Relaxed point defects in ErTaO4 (P2/c)

Each is one defect in a periodic cell, named by the atoms that it adds and removes. Nearby atoms may have rearranged, and its site needn't be the most stable one. Unless it was free, the lattice is the bulk crystal's, which may come from another functional.

O in place of one Er atom (Er15O65Ta16, charge +3), loosely relaxed in r2SCAN:
96
Lattice="0 10.8075 0 -10.1515 5.4037 0.0054 -1.1555 5.4037 10.4645" pbc="T T T"
O -6.414 8.413 0.06
O -1.335 8.42 0.104
O -6.338 13.775 0.083
O -3.864 4.966 0.49
O -3.882 10.373 0.462
O -8.931 10.467 0.514
O -9.05 15.91 0.771
Ta -2.644 3.735 1.278
Er -5.201 6.666 1.277
Er -0.167 6.701 1.3
Ta -7.796 9.204 1.313
Ta -2.671 9.206 1.303
Er -5.168 12.033 1.271
Ta -7.599 14.417 1.401
O -9.638 5.963 1.64
O -6.582 4.979 2.107
O -1.496 5.013 2.063
O -6.561 10.396 2.09
O -1.611 10.417 2.242
O -3.994 8.416 2.529
O -4.053 13.811 2.518
O -6.731 13.163 2.635
O -9.089 13.852 2.589
O -1.692 2.491 2.719
O -6.631 7.8 2.681
O -1.637 7.78 2.699
O -8.967 8.52 2.704
O -9.139 16.557 2.905
O -4.163 5.808 3.1
O -9.268 11.245 3.125
O -4.127 11.209 3.096
Er -0.471 4.13 3.891
Ta -3.002 7.025 3.919
Er -5.47 9.572 3.88
Ta -2.954 12.45 3.911
Er -5.481 14.955 3.941
Ta -7.937 7.225 3.982
Er -0.522 9.473 3.963
Ta -8.102 12.422 3.956
O -6.913 5.839 4.689
O -1.823 5.802 4.73
O -6.88 11.232 4.723
O -1.803 11.215 4.753
O -4.315 13.206 5.141
O -9.383 7.779 5.201
O -4.331 7.792 5.155
O -7.017 8.465 5.248
O -9.413 13.163 5.196
O -1.949 8.407 5.304
O -1.927 13.802 5.326
O -7.029 13.851 5.251
O -9.505 15.806 5.63
O -4.448 5.001 5.726
O -9.547 10.408 5.739
O -4.441 10.405 5.713
Er -5.806 12.079 6.523
Er -0.734 12.084 6.542
Ta -8.356 14.598 6.508
Ta -3.269 14.575 6.536
Er -5.786 6.669 6.562
Er -0.755 6.669 6.552
Ta -8.397 9.199 6.558
Ta -3.283 9.178 6.55
O -2.108 4.997 7.348
O -2.09 10.387 7.35
O -7.175 15.799 7.32
O -7.184 10.39 7.36
O -4.616 8.427 7.766
O -9.675 13.839 7.765
O -4.606 13.821 7.767
O -9.7 19.278 7.804
O -7.325 7.775 7.882
O -2.233 7.751 7.894
O -7.292 13.181 7.885
O -2.227 13.22 7.932
O -4.73 11.208 8.323
O -4.757 16.641 8.344
O -9.817 16.665 8.345
O -9.863 11.232 8.444
Er -6.057 9.523 9.147
Ta -3.571 12.426 9.147
Er -6.107 14.945 9.117
Er -1.094 14.956 9.147
Ta -8.628 17.863 9.149
Ta -3.489 6.989 9.203
Ta -8.625 12.477 9.15
Er -11.156 14.944 9.17
O -7.475 16.62 9.938
O -7.536 11.178 9.99
O -2.351 11.255 9.95
O -2.471 16.487 9.988
O -4.87 7.747 10.402
O -2.573 8.495 10.385
O -4.888 13.179 10.381
O -9.896 13.307 10.384
O -9.921 18.778 10.416

O in place of one Er atom (Er15O65Ta16, charge -1), loosely relaxed in r2SCAN:
96
Lattice="0 10.8075 0 -10.1515 5.4037 0.0054 -1.1555 5.4037 10.4645" pbc="T T T"
O -6.352 8.401 0.097
O -6.435 13.819 0.057
O -8.764 4.955 0.343
O -3.867 4.954 0.54
O -3.863 10.356 0.497
O -8.947 10.397 0.573
O -1.087 11.54 1.002
Ta -2.805 9.025 1.226
Ta -2.639 3.761 1.339
Er -5.257 6.62 1.326
Ta -7.789 9.111 1.337
Er -10.27 12.085 1.326
Ta -7.763 14.602 1.306
Er -5.241 12.062 1.35
O -1.44 10.375 1.848
O -6.522 4.932 2.135
O -1.521 5.066 2.105
O -6.561 10.347 2.107
O -4.08 13.804 2.544
O -6.712 7.701 2.641
O -4.076 8.391 2.555
O -9.101 13.835 2.55
O -1.664 7.917 2.667
O -6.721 13.136 2.692
O -1.693 2.566 2.775
O -8.956 8.592 2.786
O -4.107 11.212 3.116
O -9.135 16.53 3.147
O -4.124 5.817 3.153
O -9.279 11.28 3.157
Er -0.448 4.138 3.913
Ta -8.094 7.006 3.894
Ta -2.966 7.05 3.939
Er -5.544 9.534 3.922
Ta -8.047 12.437 3.939
Ta -2.979 12.5 3.926
Er -5.509 14.946 3.947
Er -10.531 15.009 3.89
O -6.829 5.843 4.744
O -1.753 11.263 4.66
O -1.786 5.858 4.762
O -6.873 11.218 4.755
O -9.359 7.723 5.246
O -4.281 7.749 5.207
O -9.386 13.198 5.186
O -4.307 13.174 5.218
O -6.971 8.44 5.308
O -1.921 8.484 5.262
O -7.003 13.829 5.298
O -1.923 13.856 5.349
O -9.522 10.359 5.749
O -4.443 10.36 5.743
O -9.535 15.771 5.751
O -4.429 15.782 5.763
Er -5.82 6.66 6.522
Ta -8.319 9.157 6.541
Ta -3.231 9.174 6.542
Ta -8.348 14.566 6.546
Er -10.86 17.467 6.534
Er -10.852 12.073 6.561
Er -5.806 12.057 6.562
Ta -3.251 14.591 6.591
O -7.144 10.371 7.362
O -2.062 10.372 7.355
O -7.157 15.778 7.354
O -2.099 4.984 7.464
O -4.587 8.444 7.84
O -9.684 13.822 7.78
O -4.577 13.85 7.847
O -9.651 19.236 7.827
O -2.238 7.731 7.868
O -7.282 7.761 7.906
O -2.204 13.133 7.872
O -7.303 13.182 7.917
O -9.797 11.242 8.325
O -4.722 11.226 8.359
O -9.792 16.62 8.358
O -4.731 16.645 8.379
Ta -3.628 7.136 9.145
Ta -3.493 12.408 9.141
Er -6.135 14.927 9.15
Er -6.107 9.554 9.202
Ta -8.643 12.442 9.197
Er -11.119 14.928 9.215
Ta -8.613 17.832 9.172
Er -11.073 20.324 9.19
O -7.415 11.233 9.96
O -2.308 11.239 9.954
O -7.431 16.618 9.97
O -2.394 16.567 10.059
O -4.948 7.748 10.417
O -2.652 8.564 10.354
O -4.863 13.127 10.442
O -9.907 13.309 10.369
O -9.964 18.541 10.424
O -2.517 13.813 10.463

O in place of one Er atom (Er15O65Ta16, charge -3), loosely relaxed in r2SCAN:
96
Lattice="0 10.8075 0 -10.1515 5.4037 0.0054 -1.1555 5.4037 10.4645" pbc="T T T"
O -6.408 13.847 0.044
O -6.332 8.42 0.071
O -8.731 4.987 0.32
O -3.85 4.948 0.526
O -3.867 10.364 0.503
O -8.948 10.381 0.563
Ta -2.682 9.134 1.248
Ta -2.641 3.702 1.29
Er -5.206 6.655 1.304
Ta -7.777 9.104 1.32
Er -10.277 12.085 1.303
Er -5.226 12.078 1.344
Ta -7.76 14.617 1.299
O -1.069 10.259 1.723
O -1.477 4.989 2.045
O -6.508 4.948 2.115
O -6.573 10.347 2.086
O -4.062 13.83 2.549
O -6.7 7.699 2.619
O -1.646 7.795 2.603
O -4.04 8.414 2.554
O -9.085 13.878 2.57
O -1.676 2.468 2.695
O -2.209 10.498 2.675
O -6.721 13.147 2.669
O -8.937 8.604 2.79
O -4.128 5.824 3.132
O -9.275 11.3 3.132
O -4.337 11.323 3.241
O -9.14 16.565 3.196
Er -0.462 4.139 3.866
Ta -8.074 7.027 3.908
Ta -2.977 7.081 3.896
Er -5.534 9.544 3.911
Er -0.433 9.63 3.862
Ta -2.938 12.437 3.905
Ta -8.048 12.456 3.92
Er -5.489 14.948 3.923
O -6.809 5.86 4.736
O -1.76 5.886 4.679
O -6.9 11.23 4.754
O -1.806 11.312 4.898
O -4.296 7.777 5.181
O -1.929 8.491 5.221
O -9.375 13.202 5.183
O -4.28 13.182 5.215
O -1.937 13.893 5.233
O -9.35 7.722 5.272
O -6.982 8.465 5.299
O -6.993 13.85 5.274
O -4.428 4.991 5.734
O -9.517 10.362 5.703
O -4.465 10.37 5.755
O -9.541 15.777 5.756
Er -5.794 6.695 6.532
Ta -8.331 9.182 6.539
Ta -3.234 9.185 6.538
Er -10.859 12.085 6.503
Er -5.789 12.07 6.537
Ta -8.342 14.582 6.532
Ta -3.251 14.578 6.524
Er -10.837 17.492 6.592
O -2.009 4.95 7.266
O -7.165 15.794 7.344
O -7.135 10.38 7.355
O -2.065 10.36 7.397
O -2.233 7.718 7.779
O -4.591 8.476 7.79
O -2.214 13.163 7.835
O -9.664 13.857 7.783
O -4.577 13.872 7.832
O -9.648 19.277 7.844
O -7.282 7.778 7.898
O -7.29 13.186 7.888
O -9.769 11.272 8.275
O -4.794 16.682 8.337
O -4.729 11.26 8.363
O -9.786 16.65 8.383
Ta -3.522 7.045 9.149
Ta -3.496 12.448 9.138
Er -6.092 14.972 9.144
Er -6.054 9.542 9.177
Ta -8.616 12.448 9.175
Er -11.114 14.927 9.206
Ta -8.602 17.87 9.182
Er -11.14 20.441 9.177
O -2.424 5.768 9.783
O -7.378 11.253 9.938
O -2.295 11.274 9.93
O -7.434 16.64 9.966
O -2.637 8.591 10.285
O -9.883 13.296 10.359
O -2.472 13.834 10.425
O -4.892 7.709 10.462
O -4.81 13.158 10.463
O -9.93 18.551 10.462

O in place of one Er atom (Er15O65Ta16, charge -5), loosely relaxed in r2SCAN:
96
Lattice="0 10.8075 0 -10.1515 5.4037 0.0054 -1.1555 5.4037 10.4645" pbc="T T T"
O -6.442 13.928 0.009
O -8.713 5.023 0.286
O -3.838 4.929 0.492
O -3.826 10.413 0.513
O -8.912 10.415 0.596
Ta -2.837 8.974 1.217
Ta -2.612 3.676 1.257
Er -5.067 6.587 1.339
Er -0.21 6.694 1.288
Ta -7.753 9.111 1.328
Ta -7.774 14.67 1.319
Er -5.18 12.093 1.35
O -2.484 6.971 1.748
O -1.284 4.865 1.884
O -6.395 4.895 2.065
O -6.57 10.369 2.091
O -4.296 8.453 2.437
O -6.736 7.649 2.544
O -9.161 13.827 2.511
O -4.078 13.765 2.516
O -6.762 13.141 2.616
O -1.724 2.667 2.705
O -8.93 8.58 2.809
O -1.816 8.893 2.825
O -4.155 11.191 3.147
O -9.284 11.306 3.122
O -8.821 16.375 3.051
O -4.166 5.868 3.275
O -1.346 11.305 3.518
Ta -2.901 7.239 3.72
Er -0.464 4.136 3.813
Ta -8.036 6.995 3.884
Er -5.548 9.546 3.919
Ta -2.837 12.339 3.904
Ta -8.055 12.46 3.888
Er -5.411 14.962 3.935
Er -10.349 15.044 3.957
O -1.656 6.032 4.464
O -6.735 5.909 4.747
O -6.917 11.262 4.726
O -4.232 7.889 5.068
O -7.002 8.469 5.249
O -9.331 13.205 5.21
O -4.319 13.25 5.183
O -6.997 13.908 5.229
O -9.335 7.622 5.265
O -1.846 8.528 5.271
O -1.865 13.797 5.256
O -2.562 11.257 5.593
O -9.535 10.331 5.679
O -4.374 5.023 5.767
O -4.769 10.271 5.804
O -9.533 15.795 5.845
Er -0.745 6.707 6.446
Ta -3.169 9.407 6.443
Er -5.681 6.794 6.487
Ta -8.335 9.167 6.511
Er -5.769 12.086 6.495
Ta -3.242 14.532 6.479
Er -0.765 12.032 6.605
Ta -8.279 14.583 6.574
O -1.979 4.942 7.185
O -7.188 10.394 7.346
O -7.116 15.828 7.317
O -1.973 10.263 7.613
O -2.25 7.679 7.697
O -4.529 8.551 7.76
O -9.622 13.898 7.841
O -4.563 13.893 7.794
O -9.641 19.3 7.84
O -7.258 7.796 7.867
O -7.277 13.198 7.851
O -2.193 13.22 7.886
O -9.788 11.325 8.259
O -4.684 11.284 8.32
O -4.779 16.729 8.317
O -9.771 16.696 8.415
Ta -3.478 7.085 9.092
Er -6.03 9.547 9.132
Ta -3.51 12.49 9.13
Er -6.071 15.043 9.134
Er -11.145 20.486 9.141
Ta -8.616 12.472 9.186
Ta -8.598 17.936 9.184
Er -11.046 14.935 9.289
O -2.398 5.807 9.823
O -7.333 11.319 9.919
O -2.273 11.353 9.902
O -7.397 16.724 9.956
O -2.617 8.583 10.233
O -4.967 13.269 10.263
O -4.883 7.734 10.414
O -9.889 13.259 10.417
O -7.546 13.941 10.447
O -2.512 13.959 10.454
O -9.955 18.598 10.454

O in place of one Er atom (Er15O65Ta16, charge +2, atomic moments summing to 0.9 μB), loosely relaxed in r2SCAN:
96
Lattice="0 10.8075 0 -10.1515 5.4037 0.0054 -1.1555 5.4037 10.4645" pbc="T T T"
O -6.552 8.465 0.02
O -1.367 8.416 0.082
O -6.321 13.785 0.079
O -3.869 4.979 0.473
O -3.924 10.342 0.478
O -8.975 10.427 0.492
O -9.048 15.862 0.838
Ta -2.606 3.794 1.17
Er -5.148 12.006 1.221
Er -5.202 6.668 1.312
Er -0.183 6.693 1.285
Ta -2.68 9.207 1.317
Ta -7.854 9.25 1.387
Ta -7.574 14.378 1.425
O -9.477 6.032 1.645
O -6.586 4.966 2.119
O -1.462 4.972 2.073
O -6.578 10.395 2.101
O -1.648 10.338 2.286
O -3.916 13.858 2.547
O -4.013 8.415 2.558
O -9.056 13.82 2.61
O -1.827 2.439 2.692
O -1.637 7.723 2.677
O -6.679 7.795 2.663
O -9.037 8.514 2.737
O -6.663 13.144 2.651
O -9.144 16.557 2.964
O -4.175 5.814 3.097
O -9.239 11.223 3.1
O -4.206 11.238 3.097
Er -0.498 4.162 3.932
Ta -3.003 7.028 3.919
Er -0.524 9.448 3.933
Er -5.473 9.562 3.899
Ta -7.948 7.22 4.006
Ta -3.017 12.346 3.993
Ta -8.098 12.413 3.957
Er -5.482 14.984 3.981
O -1.83 5.81 4.734
O -6.889 5.859 4.701
O -6.878 11.229 4.737
O -1.778 11.214 4.771
O -9.383 7.766 5.23
O -4.338 7.793 5.167
O -9.407 13.127 5.204
O -4.339 13.193 5.158
O -7.037 13.871 5.231
O -1.957 8.415 5.272
O -7.02 8.484 5.253
O -1.942 13.804 5.308
O -9.501 15.797 5.613
O -9.557 10.401 5.735
O -4.406 10.426 5.683
O -4.453 15.796 5.735
Er -0.768 6.677 6.545
Ta -3.29 9.17 6.54
Er -5.793 12.071 6.524
Ta -8.355 14.608 6.498
Ta -3.259 14.58 6.542
Er -5.767 6.675 6.583
Ta -8.395 9.211 6.565
Er -0.74 12.096 6.551
O -2.087 4.986 7.332
O -2.079 10.384 7.324
O -7.175 15.8 7.318
O -7.217 10.417 7.387
O -4.632 8.441 7.754
O -4.605 13.832 7.773
O -9.66 13.857 7.771
O -9.694 19.305 7.821
O -7.318 7.788 7.877
O -2.233 7.757 7.856
O -7.263 13.172 7.851
O -2.226 13.216 7.922
O -4.734 11.21 8.312
O -9.816 16.69 8.339
O -9.881 11.238 8.437
O -4.757 16.655 8.35
Er -6.052 9.53 9.126
Er -1.012 9.585 9.092
Ta -8.56 12.396 9.066
Er -6.078 14.975 9.107
Er -1.132 14.962 9.144
Ta -8.623 17.884 9.145
Ta -3.472 6.991 9.193
Ta -3.595 12.446 9.153
O -2.372 11.272 9.943
O -7.474 16.646 9.93
O -7.482 11.196 9.997
O -2.437 16.529 9.967
O -2.528 8.551 10.326
O -4.839 7.742 10.423
O -9.763 13.225 10.425
O -4.958 13.158 10.364
O -9.913 18.777 10.433

O in place of one Er atom (Er15O65Ta16, charge -2, atomic moments summing to 0.9 μB), loosely relaxed in r2SCAN:
96
Lattice="0 10.8075 0 -10.1515 5.4037 0.0054 -1.1555 5.4037 10.4645" pbc="T T T"
O -1.368 8.609 0.011
O -6.367 8.414 0.098
O -6.468 13.847 0.059
O -8.806 4.96 0.35
O -1.657 11.52 0.304
O -3.853 4.994 0.562
O -8.937 10.388 0.572
O -3.904 10.361 0.558
Ta -2.667 3.739 1.324
Er -5.214 6.658 1.335
Ta -7.782 9.109 1.347
Er -10.263 12.069 1.345
Ta -7.796 14.623 1.327
Ta -2.692 9.168 1.38
Er -5.235 12.075 1.366
O -6.527 4.936 2.134
O -1.462 4.955 2.086
O -6.582 10.347 2.13
O -1.745 10.3 2.435
O -6.704 7.699 2.649
O -1.697 7.658 2.574
O -4.055 8.399 2.613
O -9.13 13.828 2.56
O -4.082 13.815 2.552
O -1.7 2.455 2.706
O -6.737 13.141 2.701
O -8.958 8.551 2.78
O -9.116 16.51 3.131
O -4.141 5.789 3.161
O -9.26 11.257 3.163
O -4.216 11.25 3.181
Er -0.444 4.099 3.902
Ta -8.085 6.981 3.895
Ta -2.97 7.016 3.928
Er -5.525 9.523 3.932
Ta -2.94 12.42 3.924
Er -5.499 14.926 3.943
Er -10.531 15.004 3.929
Ta -8.043 12.42 3.951
O -1.767 5.833 4.743
O -6.819 5.83 4.757
O -6.878 11.211 4.781
O -1.791 11.257 4.839
O -9.346 7.699 5.244
O -4.274 7.744 5.231
O -1.914 8.478 5.203
O -9.362 13.179 5.214
O -4.269 13.163 5.219
O -6.957 8.426 5.313
O -6.982 13.826 5.314
O -1.903 13.846 5.298
O -9.497 10.335 5.727
O -4.455 10.356 5.763
O -9.502 15.775 5.785
O -4.422 15.77 5.772
Er -5.801 6.644 6.525
Ta -8.288 9.157 6.534
Ta -3.191 9.183 6.511
Er -10.844 12.048 6.538
Er -5.78 12.057 6.564
Ta -8.317 14.561 6.574
Ta -3.228 14.56 6.56
Er -10.843 17.471 6.584
O -2.017 4.935 7.358
O -7.126 10.365 7.373
O -2.044 10.362 7.383
O -7.126 15.764 7.387
O -2.257 7.744 7.755
O -4.586 8.485 7.837
O -9.676 13.831 7.805
O -4.578 13.856 7.84
O -9.62 19.215 7.809
O -7.255 7.752 7.915
O -7.299 13.166 7.925
O -2.205 13.16 7.888
O -9.765 11.223 8.304
O -4.708 11.245 8.377
O -9.771 16.628 8.386
O -4.706 16.656 8.412
Ta -3.653 7.223 9.097
Er -11.038 20.262 9.142
Er -6.102 9.581 9.233
Ta -8.651 12.44 9.201
Ta -3.547 12.472 9.186
Er -6.085 14.925 9.216
Er -11.107 14.966 9.221
Ta -8.581 17.839 9.191
O -2.111 5.955 9.627
O -7.414 11.251 9.981
O -2.3 11.34 9.973
O -7.42 16.626 9.995
O -2.683 8.651 10.275
O -5.006 7.825 10.41
O -9.921 13.294 10.379
O -9.969 18.547 10.42
O -4.871 13.15 10.452

O in place of one Er atom (Er15O65Ta16, charge -4, atomic moments summing to 0.9 μB), loosely relaxed in r2SCAN:
96
Lattice="0 10.8075 0 -10.1515 5.4037 0.0054 -1.1555 5.4037 10.4645" pbc="T T T"
O -6.402 13.848 0.01
O -6.33 8.415 0.058
O -8.698 4.987 0.273
O -3.85 4.926 0.51
O -3.916 10.343 0.474
O -8.905 10.383 0.563
Ta -2.615 3.673 1.252
Er -5.169 6.643 1.271
Ta -7.75 9.088 1.317
Ta -2.668 9.177 1.259
Er -10.267 12.085 1.284
Er -5.196 12.058 1.305
Ta -7.728 14.626 1.265
O -1.456 4.979 1.995
O -6.446 4.927 2.065
O -6.555 10.346 2.072
O -1.578 10.332 2.108
O -4.011 8.431 2.547
O -9.088 13.825 2.48
O -4.054 13.779 2.538
O -6.673 7.695 2.614
O -1.639 7.731 2.554
O -6.709 13.141 2.638
O -1.685 2.535 2.652
O -8.928 8.567 2.776
O -4.108 5.825 3.112
O -4.143 11.205 3.139
O -9.273 11.273 3.112
O -8.96 16.45 3.072
Er -0.47 4.121 3.825
Er -10.514 15.001 3.762
Ta -8.063 6.99 3.89
Ta -2.96 7.088 3.877
Er -5.544 9.504 3.887
Ta -8.052 12.45 3.88
Ta -2.957 12.455 3.908
Er -5.474 14.952 3.913
O -1.223 11.554 4.299
O -6.77 5.866 4.724
O -1.743 5.899 4.668
O -6.908 11.233 4.699
O -1.96 8.622 5.097
O -4.363 13.257 5.14
O -4.27 7.773 5.165
O -9.379 13.167 5.158
O -7.02 13.86 5.234
O -1.944 13.876 5.239
O -9.322 7.658 5.267
O -6.987 8.448 5.264
O -2.784 11.252 5.541
O -4.407 5.015 5.725
O -9.53 10.318 5.672
O -9.552 15.734 5.729
O -4.806 10.207 5.817
Er -5.758 6.722 6.515
Ta -8.334 9.151 6.512
Ta -3.234 9.311 6.457
Er -0.79 12.005 6.481
Er -10.849 12.063 6.491
Er -5.807 12.052 6.507
Ta -8.344 14.569 6.521
Ta -3.262 14.573 6.514
O -2.007 4.928 7.253
O -7.188 10.384 7.35
O -7.158 15.78 7.313
O -2.001 10.245 7.527
O -2.296 7.657 7.62
O -4.565 8.502 7.783
O -2.21 13.171 7.842
O -9.669 13.83 7.779
O -4.59 13.859 7.798
O -9.646 19.271 7.822
O -7.269 7.77 7.869
O -7.299 13.166 7.869
O -4.696 11.242 8.307
O -9.78 11.259 8.256
O -9.774 16.64 8.325
O -4.788 16.676 8.322
Ta -3.499 7.055 9.08
Er -6.034 9.527 9.134
Ta -3.506 12.441 9.127
Er -6.088 14.961 9.129
Ta -8.617 17.864 9.132
Ta -8.619 12.42 9.161
Er -11.058 14.931 9.237
Er -11.146 20.42 9.158
O -2.397 5.791 9.775
O -7.356 11.252 9.914
O -2.288 11.298 9.937
O -7.438 16.646 9.935
O -2.62 8.588 10.227
O -4.874 7.702 10.426
O -4.843 13.122 10.387
O -9.868 13.274 10.366
O -2.485 13.882 10.439
O -9.935 18.556 10.409

O in place of one Ta atom (Er16O65Ta15, charge +1, atomic moments summing to 1.7 μB), loosely relaxed in r2SCAN:
96
Lattice="0 10.8075 0 -10.1515 5.4037 0.0054 -1.1555 5.4037 10.4645" pbc="T T T"
O -1.328 3.047 0.041
O -1.375 8.442 0.075
O -6.421 13.841 0.051
O -3.833 4.992 0.499
O -3.897 10.392 0.507
O -8.946 15.768 0.506
O -8.607 10.444 0.6
Ta -2.651 3.787 1.307
Er -10.247 6.656 1.311
Er -5.272 6.654 1.323
Ta -2.719 9.192 1.324
O -7.755 9.687 1.317
Er -5.176 12.15 1.254
Ta -7.761 14.57 1.319
Er -0.194 6.747 1.379
O -6.891 10.436 2.035
O -6.574 4.96 2.129
O -1.472 4.988 2.125
O -1.537 10.395 2.133
O -4.041 8.451 2.592
O -6.719 13.152 2.641
O -9.101 13.841 2.588
O -3.993 13.845 2.558
O -1.617 2.366 2.671
O -1.668 7.786 2.681
O -9.126 8.284 2.666
O -6.684 7.721 2.828
O -4.162 5.825 3.112
O -9.267 11.239 3.123
O -4.244 11.244 3.102
O -9.244 16.588 3.139
Ta -2.998 7.029 3.941
Er -0.456 9.541 3.941
Ta -8.054 12.436 3.918
Ta -2.99 12.413 3.91
Er -5.5 14.934 3.931
Er -0.45 4.153 3.955
Ta -8.086 7.002 3.982
Er -5.547 9.481 3.964
O -1.805 5.824 4.74
O -6.859 11.204 4.681
O -1.829 11.214 4.752
O -6.864 16.591 4.764
O -9.402 7.755 5.247
O -4.332 7.768 5.189
O -9.385 13.174 5.178
O -4.305 13.154 5.179
O -7.025 8.411 5.34
O -1.944 8.423 5.292
O -7.002 13.82 5.255
O -1.943 13.826 5.279
O -9.519 10.377 5.744
O -4.457 10.357 5.725
O -9.527 15.787 5.75
O -4.439 15.772 5.736
Er -0.722 6.658 6.538
Ta -3.263 9.172 6.548
Er -5.782 12.053 6.53
Ta -8.323 14.571 6.522
Ta -3.261 14.567 6.548
Er -5.803 6.657 6.556
Ta -8.352 9.166 6.579
Er -0.74 12.052 6.569
O -2.085 4.965 7.36
O -7.149 10.383 7.35
O -2.07 10.358 7.371
O -7.157 15.781 7.357
O -4.579 8.425 7.806
O -9.651 13.818 7.762
O -4.579 13.827 7.819
O -9.673 19.222 7.846
O -7.291 7.77 7.922
O -2.193 7.767 7.907
O -7.273 13.16 7.854
O -2.219 13.154 7.918
O -9.808 11.187 8.334
O -4.695 11.215 8.347
O -9.818 16.606 8.424
O -4.72 16.633 8.356
Ta -8.592 12.41 9.119
Er -11.131 14.883 9.136
Er -6.075 14.962 9.139
Ta -3.527 7.028 9.156
Er -6.07 9.542 9.155
Ta -3.533 12.414 9.188
Er -1.025 14.934 9.165
Ta -8.622 17.84 9.185
O -7.431 11.189 9.96
O -2.28 11.243 9.998
O -7.404 16.647 9.976
O -2.363 16.632 9.984
O -9.997 13.124 10.269
O -4.858 7.786 10.415
O -4.907 13.174 10.426
O -7.549 13.691 10.434
O -9.958 18.557 10.459

O in place of one Ta atom (Er16O65Ta15, charge +3), loosely relaxed in r2SCAN:
96
Lattice="0 10.8075 0 -10.1515 5.4037 0.0054 -1.1555 5.4037 10.4645" pbc="T T T"
O -6.519 13.78 0.025
O -1.323 3.047 0.053
O -1.416 8.438 0.094
O -8.941 15.705 0.447
O -3.847 4.965 0.483
O -3.892 10.389 0.488
O -8.434 11.789 0.494
Er -10.245 6.692 1.248
Er -5.174 12.112 1.23
Ta -2.659 3.762 1.308
Er -5.215 6.596 1.283
Ta -7.751 14.571 1.346
Ta -2.751 9.209 1.354
Er -0.309 6.721 1.461
O -7.541 8.749 1.97
O -6.552 4.932 2.123
O -1.549 10.416 2.122
O -1.517 4.986 2.151
O -7.029 9.891 2.261
O -4 13.807 2.539
O -4.102 8.439 2.585
O -6.733 13.075 2.618
O -9.107 13.827 2.569
O -1.603 2.361 2.666
O -1.705 7.835 2.733
O -6.791 7.628 2.782
O -9.049 8.337 2.753
O -9.25 16.568 3.009
O -4.152 5.814 3.104
O -9.286 11.218 3.144
O -4.242 11.214 3.097
Er -0.467 9.544 3.913
Ta -8.075 12.427 3.917
Ta -2.986 12.402 3.895
Er -5.473 14.91 3.925
Er -0.467 4.178 3.984
Ta -3.027 7.032 3.957
Ta -8.256 6.847 4.137
Er -5.501 9.5 4.083
O -1.809 5.849 4.745
O -6.772 5.85 4.682
O -6.865 11.218 4.7
O -1.805 11.22 4.751
O -4.312 13.164 5.148
O -4.337 7.804 5.206
O -9.404 13.233 5.157
O -7.008 13.837 5.231
O -9.5 7.787 5.283
O -7.094 8.401 5.303
O -1.942 8.449 5.316
O -1.965 13.826 5.278
O -9.316 15.961 5.553
O -4.43 4.984 5.703
O -9.52 10.399 5.776
O -4.435 10.399 5.767
Er -10.867 12.105 6.534
Er -5.79 12.074 6.529
Ta -8.318 14.599 6.479
Ta -3.279 14.583 6.526
Er -5.786 6.661 6.554
Ta -8.35 9.179 6.597
Ta -3.247 9.183 6.57
Er -0.776 12.078 6.578
O -2.095 4.997 7.329
O -7.114 15.771 7.3
O -7.131 10.37 7.35
O -2.092 10.415 7.389
O -9.669 13.879 7.705
O -4.578 8.423 7.81
O -7.31 13.171 7.81
O -4.574 13.791 7.779
O -7.27 7.73 7.902
O -2.184 7.817 7.925
O -2.191 13.195 7.938
O -9.638 19.242 7.917
O -9.781 16.573 8.319
O -4.674 16.614 8.319
O -4.71 11.21 8.369
O -9.829 11.252 8.351
Ta -3.541 7.035 9.144
Er -6.092 9.512 9.146
Ta -8.594 12.478 9.131
Er -11.146 14.897 9.104
Er -6.056 14.927 9.108
Er -1.081 14.993 9.098
Ta -8.591 17.766 9.145
Ta -3.502 12.398 9.171
O -7.296 16.594 9.884
O -2.357 5.845 9.971
O -7.49 11.154 9.955
O -2.276 11.229 10.009
O -9.955 13.262 10.274
O -4.874 7.776 10.407
O -4.866 13.16 10.418
O -7.403 13.611 10.4
O -10.099 18.495 10.431
